Relaxed structures: C2/m CuAl(001) on Ibam SiSe2(010)

3 cells of CuAl(001) on 2 of SiSe2(010), with [130] along [101]; the film is strained by −1.4% and −1.9% in the plane and +1.5% along its normal. The learned potential PET-MAD placed the film on the substrate, for up to three pairs of terminations. DFT then relaxed up to 6 Å on each side of the interface, with the rest of the substrate held and the rest of the film rigid, and the same atoms of each slab alone.

The interface (45 Al, 45 Cu, 32 Se and 16 Si atoms), relaxed in r2SCAN+rVV10:
138
Lattice="5.8508 6.0077 0 -5.8508 6.0077 0 0 0 48" pbc="T T F"
Se -0.002 4.267 6.685
Se -2.926 7.778 6.675
Se 2.925 7.778 6.675
Se -0.002 10.275 6.685
Si -1.464 3.014 7.905
Si 1.46 3.014 7.902
Si -1.464 9.022 7.905
Si 1.459 9.021 7.902
Se 0 1.739 9.106
Se -2.929 4.278 9.114
Se 2.922 4.278 9.114
Se 0 7.747 9.106
Se 0 4.725 11.569
Se -2.925 7.29 11.569
Se 2.925 7.29 11.569
Se 0 10.733 11.569
Si -4.388 6.008 12.765
Si -1.463 6.008 12.765
Si 1.463 6.008 12.765
Si 4.388 6.008 12.765
Se 0 1.283 13.961
Se -2.925 4.725 13.961
Se 2.925 4.725 13.961
Se 0 7.29 13.961
Se 0 4.287 16.39
Se -2.925 7.729 16.39
Se 2.925 7.729 16.39
Se 0 10.294 16.39
Si -1.463 3.004 17.586
Si 1.463 3.004 17.586
Si -1.463 9.012 17.586
Si 1.463 9.012 17.586
Se 0 1.721 18.782
Se -2.925 4.287 18.782
Se 2.925 4.287 18.782
Se 0 7.729 18.782
Se 0.003 4.778 21.117
Se 2.992 7.318 21.108
Se -0.061 10.697 21.086
Se -2.978 7.284 21.204
Si -4.415 5.894 22.313
Si 1.468 6.091 22.275
Si -1.481 5.997 22.363
Si 4.374 5.971 22.35
Se -2.934 4.472 23.348
Se 0.004 7.457 23.427
Se 2.812 4.765 23.614
Se 0.056 1.089 23.751
Cu -3.55 3.902 25.649
Cu 2.339 5.83 25.747
Cu 0.657 7.822 25.739
Cu -5.24 5.904 25.798
Cu -3.587 7.876 25.836
Cu 0.677 3.843 25.892
Al -1.409 3.891 27.02
Al -1.403 7.84 27.012
Al 2.637 7.886 27.026
Al -3.29 5.861 27.149
Al 4.469 5.862 27.107
Al 2.619 3.84 27.184
Al 0.485 9.842 27.306
Al 0.5 5.873 27.398
Al 0.479 1.875 27.485
Cu -1.575 1.864 28.779
Cu -3.19 3.854 28.761
Cu -1.539 5.86 28.769
Cu 2.676 5.852 28.789
Cu -3.154 7.862 28.817
Cu -1.505 9.854 28.783
Cu 0.556 1.852 30.132
Al -0.891 3.859 30.059
Al 1.997 3.855 30.099
Al -3.849 5.852 30.089
Cu 0.566 5.857 30.099
Al 4.965 5.863 30.07
Al -0.87 7.858 30.075
Al 2.001 7.859 30.071
Cu 0.57 9.864 30.091
Cu -1.591 1.859 31.393
Cu -1.591 5.864 31.393
Cu -1.591 9.869 31.393
Cu -3.186 3.847 31.465
Cu 2.665 5.85 31.465
Cu -3.186 7.852 31.465
Al 0.611 1.866 32.726
Al 0.611 5.872 32.726
Al 0.611 9.877 32.726
Al -1.354 3.856 32.949
Al 4.497 5.859 32.949
Al -1.354 7.861 32.949
Al 2.535 3.841 33.169
Al -3.316 5.844 33.169
Al 2.535 7.847 33.169
Cu 0.482 3.863 34.432
Cu -5.369 5.865 34.432
Cu 0.482 7.868 34.432
Cu -1.113 1.847 34.501
Cu -1.113 5.852 34.501
Cu -1.113 9.857 34.501
Al 1.164 1.852 35.776
Al -1.845 3.856 35.813
Cu 2.586 3.854 35.795
Cu -3.264 5.856 35.795
Al 1.164 5.857 35.776
Al 4.005 5.859 35.813
Al -1.845 7.861 35.813
Cu 2.586 7.859 35.795
Al 1.164 9.863 35.776
Cu -1.146 1.853 37.121
Cu 0.434 3.855 37.085
Cu -5.417 5.857 37.085
Cu -1.146 5.858 37.121
Cu 0.434 7.86 37.085
Cu -1.146 9.864 37.121
Al 2.639 3.854 38.362
Al -3.212 5.856 38.362
Al 2.639 7.859 38.362
Al 0.692 1.851 38.608
Al 0.692 5.856 38.608
Al 0.692 9.861 38.608
Al -1.278 3.855 38.853
Al 4.572 5.858 38.853
Al -1.278 7.86 38.853
Cu -3.35 3.853 40.149
Cu 2.501 5.856 40.149
Cu -3.35 7.858 40.149
Cu 0.969 3.854 40.198
Cu -4.881 5.856 40.198
Cu 0.969 7.859 40.198
Al 3.283 3.854 41.273
Al -2.567 5.857 41.273
Al 3.283 7.86 41.273
Al 0.212 1.852 41.393
Cu -1.189 3.856 41.382
Al 0.212 5.857 41.393
Cu 4.662 5.859 41.382
Cu -1.189 7.861 41.382
Al 0.212 9.862 41.393

The strained slab of C2/m CuAl(001) alone (45 Al and 45 Cu atoms), relaxed in r2SCAN+rVV10:
90
Lattice="5.8508 6.0077 0 -5.8508 6.0077 0 0 0 28.8" pbc="T T F"
Cu -3.591 3.865 6.557
Cu 0.671 3.865 6.622
Cu -5.18 5.868 6.622
Cu 2.26 5.868 6.557
Cu -3.591 7.87 6.557
Cu 0.671 7.871 6.622
Al -1.405 3.865 7.787
Al 4.446 5.868 7.787
Al -1.405 7.871 7.787
Al 2.634 3.865 7.868
Al -3.217 5.868 7.868
Al 2.634 7.87 7.868
Al 0.472 1.863 8.177
Al 0.472 5.868 8.177
Al 0.472 9.873 8.177
Cu -1.546 1.863 9.546
Cu -3.18 3.865 9.544
Cu -1.546 5.869 9.546
Cu 2.671 5.867 9.544
Cu -3.18 7.87 9.544
Cu -1.546 9.874 9.546
Al -0.883 3.867 10.83
Al 4.967 5.87 10.83
Al -0.883 7.872 10.83
Cu 0.563 1.862 10.879
Al 2.002 3.863 10.856
Al -3.849 5.866 10.856
Cu 0.563 5.868 10.879
Al 2.002 7.868 10.856
Cu 0.563 9.873 10.879
Cu -1.588 1.869 12.155
Cu -3.184 3.858 12.226
Cu -1.588 5.875 12.155
Cu 2.667 5.86 12.226
Cu -3.184 7.863 12.226
Cu -1.588 9.88 12.155
Al 0.613 1.877 13.488
Al 0.614 5.882 13.488
Al 0.613 9.887 13.488
Al -1.352 3.867 13.711
Al 4.499 5.869 13.711
Al -1.352 7.872 13.711
Al 2.538 3.852 13.931
Al -3.313 5.855 13.931
Al 2.538 7.857 13.931
Cu 0.485 3.873 15.194
Cu -5.366 5.876 15.194
Cu 0.485 7.879 15.194
Cu -1.11 1.857 15.263
Cu -1.11 5.862 15.263
Cu -1.11 9.868 15.263
Al 1.167 1.863 16.538
Al 1.167 5.868 16.538
Al 1.167 9.873 16.538
Al -1.843 3.867 16.575
Cu 2.589 3.865 16.556
Cu -3.262 5.867 16.556
Al 4.008 5.869 16.575
Al -1.843 7.872 16.575
Cu 2.589 7.87 16.556
Cu 0.436 3.865 17.847
Cu -5.414 5.868 17.847
Cu 0.436 7.871 17.847
Cu -1.144 1.864 17.883
Cu -1.144 5.869 17.883
Cu -1.144 9.874 17.883
Al 2.642 3.865 19.124
Al -3.209 5.867 19.124
Al 2.641 7.87 19.124
Al 0.695 1.862 19.37
Al 0.695 5.867 19.37
Al 0.695 9.872 19.37
Al -1.276 3.866 19.615
Al 4.575 5.868 19.615
Al -1.276 7.871 19.615
Cu -3.347 3.864 20.911
Cu 2.504 5.867 20.911
Cu -3.347 7.869 20.911
Cu 0.972 3.865 20.96
Cu -4.879 5.867 20.96
Cu 0.972 7.87 20.96
Al 3.286 3.865 22.035
Al -2.565 5.868 22.035
Al 3.286 7.87 22.035
Cu -1.186 3.867 22.144
Cu 4.665 5.869 22.144
Cu -1.186 7.872 22.144
Al 0.215 1.863 22.155
Al 0.215 5.868 22.155
Al 0.215 9.873 22.155

The interface (45 Al, 45 Cu, 32 Se and 16 Si atoms), relaxed in r2SCAN+rVV10:
138
Lattice="5.8508 6.0077 0 -5.8508 6.0077 0 0 0 48" pbc="T T F"
Se -0.002 4.267 6.686
Se -2.926 7.778 6.676
Se 2.925 7.778 6.676
Se -0.002 10.275 6.686
Si -1.464 3.014 7.905
Si 1.46 3.014 7.902
Si -1.464 9.022 7.905
Si 1.459 9.021 7.902
Se 0 1.739 9.106
Se -2.929 4.278 9.115
Se 2.922 4.278 9.115
Se 0 7.747 9.106
Se 0 4.725 11.569
Se -2.925 7.29 11.569
Se 2.925 7.29 11.569
Se 0 10.733 11.569
Si -4.388 6.008 12.765
Si -1.463 6.008 12.765
Si 1.463 6.008 12.765
Si 4.388 6.008 12.765
Se 0 1.283 13.961
Se -2.925 4.725 13.961
Se 2.925 4.725 13.961
Se 0 7.29 13.961
Se 0 4.287 16.39
Se -2.925 7.729 16.39
Se 2.925 7.729 16.39
Se 0 10.294 16.39
Si -1.463 3.004 17.586
Si 1.463 3.004 17.586
Si -1.463 9.012 17.586
Si 1.463 9.012 17.586
Se 0 1.721 18.782
Se -2.925 4.287 18.782
Se 2.925 4.287 18.782
Se 0 7.729 18.782
Se -0.062 4.663 21.105
Se -2.882 7.332 21.119
Se 0.027 10.758 21.134
Se 2.861 7.257 21.158
Si 1.442 5.882 22.306
Si -1.474 5.989 22.333
Si 4.373 5.996 22.316
Si -4.399 6.106 22.299
Se -0.042 1.451 23.409
Se 2.944 4.51 23.385
Se -3.021 4.824 23.647
Se 0.063 7.136 23.677
Cu 0.776 1.939 25.736
Cu 2.211 4.012 25.709
Cu -3.577 5.93 25.762
Cu 0.712 6.034 25.795
Cu 2.191 8.004 25.917
Cu 0.791 9.969 25.934
Al 0.004 3.969 26.925
Al -2.85 7.989 26.888
Al 2.995 5.983 26.981
Al 0.003 11.987 27.022
Cu -1.427 1.964 27.118
Al -2.802 3.964 27.073
Al -0.04 8 27.122
Cu -1.441 9.996 27.11
Cu -1.433 5.981 27.157
Cu 2.288 3.966 28.34
Cu -3.571 5.987 28.338
Cu 0.675 1.986 28.398
Cu 0.683 5.967 28.397
Cu 2.301 7.979 28.456
Cu 0.67 9.995 28.482
Al -1.357 1.978 29.693
Al -1.362 5.976 29.694
Al -1.378 9.988 29.686
Al -3.297 7.978 29.847
Al -3.315 3.995 29.906
Al 2.531 5.958 29.882
Al 0.555 3.966 30.11
Al -5.292 5.988 30.125
Al 0.544 7.989 30.152
Cu -1.5 3.984 31.406
Cu 4.351 5.986 31.406
Cu -1.5 7.989 31.406
Cu 2.756 3.97 31.476
Cu -3.094 5.973 31.476
Cu 2.756 7.976 31.476
Al -0.818 1.973 32.751
Al -3.827 3.977 32.787
Cu 0.605 3.975 32.769
Cu -5.246 5.978 32.769
Al -0.818 5.979 32.751
Al 2.024 5.98 32.787
Al -3.827 7.982 32.787
Cu 0.605 7.98 32.769
Al -0.818 9.984 32.751
Cu -1.549 3.982 34.06
Cu 2.707 3.968 34.132
Cu -3.144 5.971 34.132
Cu 4.302 5.985 34.06
Cu -1.549 7.988 34.06
Cu 2.707 7.973 34.132
Al 0.653 3.99 35.393
Al -5.198 5.993 35.393
Al 0.653 7.995 35.393
Al -1.312 1.975 35.617
Al -1.312 5.98 35.617
Al -1.312 9.985 35.617
Al -3.274 3.963 35.836
Al 2.577 5.965 35.836
Al -3.274 7.968 35.836
Cu 0.522 1.977 37.096
Cu -1.063 3.977 37.128
Cu 0.522 5.982 37.096
Cu 4.788 5.979 37.128
Cu -1.063 7.982 37.128
Cu 0.522 9.987 37.096
Cu -3.203 3.977 38.397
Al 1.224 3.978 38.445
Al -4.627 5.981 38.445
Cu 2.648 5.979 38.397
Cu -3.203 7.982 38.397
Al 1.224 7.983 38.445
Al -1.784 1.975 38.471
Al -1.784 5.98 38.471
Al -1.784 9.985 38.471
Cu 0.5 1.975 39.749
Cu 0.5 5.98 39.749
Cu 0.5 9.985 39.749
Cu -1.073 3.977 39.79
Cu 4.777 5.98 39.79
Cu -1.073 7.982 39.79
Al -3.22 3.976 40.991
Al 2.631 5.978 40.991
Al -3.22 7.981 40.991
Al -1.353 1.974 41.41
Al 0.793 3.977 41.408
Al -5.058 5.98 41.408
Al -1.353 5.979 41.41
Al 0.793 7.982 41.408
Al -1.353 9.984 41.41

The strained slab of C2/m CuAl(001) alone (45 Al and 45 Cu atoms), relaxed in r2SCAN+rVV10:
90
Lattice="5.8508 6.0077 0 -5.8508 6.0077 0 0 0 28.8" pbc="T T F"
Cu 0.802 1.974 6.605
Cu 2.191 3.977 6.584
Cu -3.659 5.98 6.584
Cu 0.802 5.98 6.605
Cu 2.192 7.982 6.584
Cu 0.802 9.985 6.605
Al -2.816 3.977 7.695
Al -0.019 3.977 7.724
Al 3.035 5.98 7.695
Al -2.815 7.982 7.694
Al -0.019 7.982 7.724
Al -0.019 11.987 7.724
Cu -1.427 1.974 7.872
Cu -1.427 5.98 7.872
Cu -1.427 9.985 7.872
Cu 0.684 1.975 9.19
Cu 2.3 3.977 9.152
Cu -3.551 5.979 9.152
Cu 0.684 5.979 9.19
Cu 2.3 7.982 9.153
Cu 0.684 9.985 9.19
Al -1.357 1.976 10.435
Al -1.357 5.981 10.435
Al -1.357 9.987 10.435
Al -3.299 3.976 10.626
Al 2.552 5.978 10.626
Al -3.298 7.981 10.625
Al 0.555 3.977 10.875
Al -5.296 5.98 10.875
Al 0.555 7.982 10.875
Cu -1.49 3.985 12.149
Cu 4.361 5.988 12.149
Cu -1.49 7.99 12.149
Cu 2.766 3.971 12.219
Cu -3.085 5.974 12.219
Cu 2.766 7.977 12.219
Al -0.808 1.974 13.494
Al -3.818 3.978 13.53
Cu 0.614 3.976 13.512
Cu -5.237 5.979 13.512
Al -0.808 5.98 13.494
Al 2.033 5.981 13.53
Al -3.818 7.984 13.53
Cu 0.614 7.981 13.512
Al -0.808 9.985 13.494
Cu -1.539 3.984 14.803
Cu 4.312 5.986 14.803
Cu -1.539 7.989 14.803
Cu 2.716 3.969 14.875
Cu -3.134 5.972 14.875
Cu 2.716 7.974 14.875
Al 0.663 3.991 16.136
Al -5.188 5.994 16.136
Al 0.663 7.996 16.136
Al -1.302 1.976 16.36
Al -1.303 5.981 16.36
Al -1.303 9.986 16.36
Al -3.264 3.964 16.579
Al 2.587 5.966 16.579
Al -3.264 7.969 16.579
Cu 0.532 1.978 17.84
Cu 0.532 5.983 17.84
Cu 0.532 9.989 17.84
Cu -1.053 3.978 17.871
Cu 4.798 5.98 17.871
Cu -1.053 7.983 17.871
Cu -3.193 3.978 19.14
Cu 2.657 5.98 19.14
Cu -3.193 7.983 19.14
Al -1.775 1.976 19.214
Al 1.233 3.979 19.188
Al -4.617 5.982 19.188
Al -1.775 5.981 19.214
Al 1.233 7.984 19.188
Al -1.775 9.986 19.214
Cu 0.51 1.976 20.492
Cu -1.064 3.978 20.533
Cu 0.51 5.981 20.492
Cu 4.787 5.981 20.533
Cu -1.064 7.984 20.533
Cu 0.51 9.986 20.492
Al -3.211 3.977 21.734
Al 2.64 5.979 21.734
Al -3.211 7.982 21.734
Al -1.343 1.975 22.154
Al 0.802 3.978 22.151
Al -5.048 5.981 22.151
Al -1.344 5.98 22.154
Al 0.802 7.983 22.151
Al -1.343 9.986 22.154

The interface (45 Al, 45 Cu, 32 Se and 16 Si atoms), relaxed in r2SCAN+rVV10:
138
Lattice="5.8508 6.0077 0 -5.8508 6.0077 0 0 0 50.4" pbc="T T F"
Se -0.002 4.267 7.686
Se -2.926 7.778 7.676
Se 2.925 7.778 7.676
Se -0.002 10.275 7.686
Si -1.464 3.014 8.906
Si 1.46 3.014 8.903
Si -1.464 9.022 8.906
Si 1.459 9.021 8.903
Se 0 1.739 10.107
Se -2.929 4.278 10.115
Se 2.922 4.278 10.115
Se 0 7.747 10.107
Se 0 4.725 12.57
Se -2.925 7.29 12.57
Se 2.925 7.29 12.57
Se 0 10.733 12.57
Si -4.388 6.008 13.766
Si -1.463 6.008 13.766
Si 1.463 6.008 13.766
Si 4.388 6.008 13.766
Se 0 1.283 14.962
Se -2.925 4.725 14.962
Se 2.925 4.725 14.962
Se 0 7.29 14.962
Se 0 4.287 17.39
Se -2.925 7.729 17.39
Se 2.925 7.729 17.39
Se 0 10.294 17.39
Si -1.463 3.004 18.587
Si 1.463 3.004 18.587
Si -1.463 9.012 18.587
Si 1.463 9.012 18.587
Se 0 1.721 19.783
Se -2.925 4.287 19.783
Se 2.925 4.287 19.783
Se 0 7.729 19.783
Se 2.942 7.166 22
Se -2.844 7.423 22.15
Se 0.137 10.719 22.151
Se -0.156 4.713 22.252
Si 4.419 5.943 23.242
Si 1.477 5.945 23.255
Si -4.389 6.194 23.327
Si -1.44 6.174 23.469
Se 2.951 4.565 24.414
Se -0.152 1.395 24.451
Se 0.237 7.392 24.58
Se -2.967 5.166 24.92
Al 3.414 4.629 27.107
Al -2.44 6.595 27.195
Al 0.386 6.618 27.206
Cu 4.884 6.619 27.218
Al -2.407 2.626 27.283
Cu -1 4.608 27.302
Cu -1.024 8.628 27.269
Al 0.377 2.633 27.443
Al 0.399 10.601 27.377
Cu 2.712 6.606 28.369
Cu -3.144 8.632 28.38
Cu -3.128 4.614 28.521
Cu 1.169 4.656 28.456
Cu -4.687 6.607 28.499
Cu 1.148 8.591 28.464
Al -0.885 4.586 29.803
Al 4.93 6.646 29.762
Al -0.907 8.623 29.784
Al 2.999 4.618 29.99
Al -2.85 6.638 30.021
Al 2.963 8.597 30.035
Al 1.061 2.608 30.292
Al 1.037 6.612 30.256
Al 1.013 10.629 30.291
Cu -1.022 2.609 31.53
Cu -1.018 6.618 31.524
Cu -1.039 10.623 31.534
Cu -2.63 4.614 31.565
Cu 3.225 6.616 31.59
Cu -2.623 8.626 31.594
Al -0.346 0.609 32.868
Cu 1.077 2.611 32.886
Al -0.346 4.614 32.868
Al 2.496 4.616 32.904
Al -3.355 6.618 32.904
Cu 1.077 6.616 32.886
Al -0.346 8.62 32.868
Al 2.496 8.621 32.904
Cu 1.077 10.621 32.886
Cu -1.077 2.619 34.177
Cu -2.672 4.607 34.249
Cu -1.077 6.624 34.177
Cu 3.179 6.609 34.249
Cu -2.672 8.612 34.249
Cu -1.077 10.629 34.177
Al 1.125 2.626 35.51
Al 1.125 6.631 35.51
Al 1.125 10.636 35.51
Al -0.84 4.616 35.734
Al 5.011 6.618 35.734
Al -0.84 8.621 35.734
Al 3.049 4.601 35.953
Al -2.802 6.604 35.953
Al 3.049 8.606 35.953
Cu 0.996 4.622 37.216
Cu -4.855 6.625 37.216
Cu 0.996 8.628 37.216
Cu -0.599 2.606 37.286
Cu -0.599 6.611 37.286
Cu -0.599 10.617 37.286
Al 1.695 2.615 38.55
Al -4.155 4.617 38.55
Al 1.695 6.62 38.55
Al -1.331 4.614 38.594
Cu 3.105 4.615 38.558
Cu -2.746 6.617 38.558
Al 4.519 6.617 38.594
Al -1.332 8.619 38.594
Cu 3.105 8.62 38.558
Cu 0.978 4.615 39.848
Cu -4.872 6.617 39.848
Cu 0.978 8.62 39.848
Cu -0.616 2.613 39.853
Cu -0.616 6.618 39.853
Cu -0.616 10.623 39.853
Al 3.2 4.615 41.193
Al -2.651 6.618 41.193
Al 3.2 8.62 41.193
Al 1.052 2.613 41.512
Al 1.052 6.618 41.512
Al 1.052 10.623 41.512
Al -0.781 4.615 41.588
Al 5.07 6.618 41.588
Al -0.781 8.62 41.588
Cu -2.838 4.616 42.749
Cu 3.013 6.618 42.749
Cu -2.838 8.621 42.749
Cu 1.404 4.614 42.801
Cu -4.447 6.617 42.801
Cu 1.404 8.62 42.801

The strained slab of C2/m CuAl(001) alone (45 Al and 45 Cu atoms), relaxed in r2SCAN+rVV10:
90
Lattice="5.8508 6.0077 0 -5.8508 6.0077 0 0 0 28.8" pbc="T T F"
Al -2.383 2.605 6.592
Cu -0.976 4.608 6.611
Al 3.468 4.608 6.592
Al -2.383 6.61 6.592
Cu 4.875 6.61 6.611
Cu -0.976 8.613 6.611
Al 0.403 2.605 6.728
Al 0.403 6.61 6.728
Al 0.403 10.616 6.728
Cu -3.119 4.608 7.77
Cu 1.178 4.608 7.836
Cu -4.673 6.61 7.836
Cu 2.732 6.61 7.769
Cu -3.119 8.613 7.77
Cu 1.178 8.613 7.836
Al -0.886 4.607 9.131
Al 4.965 6.61 9.131
Al -0.886 8.613 9.131
Al 3.009 4.608 9.372
Al -2.842 6.611 9.372
Al 3.009 8.613 9.372
Al 1.056 2.605 9.636
Al 1.056 6.61 9.636
Al 1.056 10.615 9.637
Cu -1.008 2.605 10.894
Cu -2.604 4.608 10.935
Cu -1.008 6.61 10.894
Cu 3.247 6.611 10.935
Cu -2.604 8.613 10.935
Cu -1.008 10.615 10.894
Al -0.325 0.602 12.226
Cu 1.097 2.604 12.244
Al -0.325 4.607 12.226
Cu 1.097 6.609 12.244
Al -0.325 8.612 12.226
Cu 1.097 10.614 12.244
Al 2.516 4.608 12.262
Al -3.334 6.611 12.262
Al 2.516 8.614 12.262
Cu -1.056 2.611 13.536
Cu -1.056 6.616 13.536
Cu -1.056 10.621 13.536
Cu -2.651 4.599 13.607
Cu 3.2 6.602 13.607
Cu -2.651 8.604 13.607
Al 1.146 2.619 14.869
Al 1.146 6.624 14.869
Al 1.146 10.629 14.869
Al -0.819 4.608 15.092
Al 5.031 6.611 15.092
Al -0.819 8.614 15.092
Al 3.07 4.594 15.312
Al -2.781 6.596 15.312
Al 3.07 8.599 15.312
Cu -0.578 2.599 16.644
Cu 1.017 4.615 16.574
Cu -4.834 6.618 16.574
Cu -0.578 6.604 16.644
Cu 1.017 8.62 16.574
Cu -0.578 10.609 16.644
Al 1.716 2.607 17.908
Al -4.135 4.61 17.908
Cu 3.125 4.607 17.916
Cu -2.725 6.61 17.916
Al 1.716 6.613 17.908
Cu 3.125 8.612 17.916
Al -1.311 4.607 17.953
Al 4.54 6.609 17.953
Al -1.311 8.612 17.953
Cu -0.595 2.606 19.211
Cu 0.999 4.607 19.206
Cu -4.852 6.61 19.206
Cu -0.595 6.611 19.211
Cu 0.999 8.613 19.206
Cu -0.595 10.616 19.211
Al 3.221 4.608 20.551
Al -2.63 6.61 20.551
Al 3.221 8.613 20.551
Al 1.073 2.606 20.87
Al -0.76 4.608 20.946
Al 1.073 6.611 20.87
Al 5.09 6.61 20.946
Al -0.76 8.613 20.946
Al 1.073 10.616 20.87
Cu -2.817 4.608 22.107
Cu 3.034 6.611 22.107
Cu -2.817 8.613 22.107
Cu 1.425 4.607 22.159
Cu -4.426 6.61 22.159
Cu 1.425 8.612 22.159
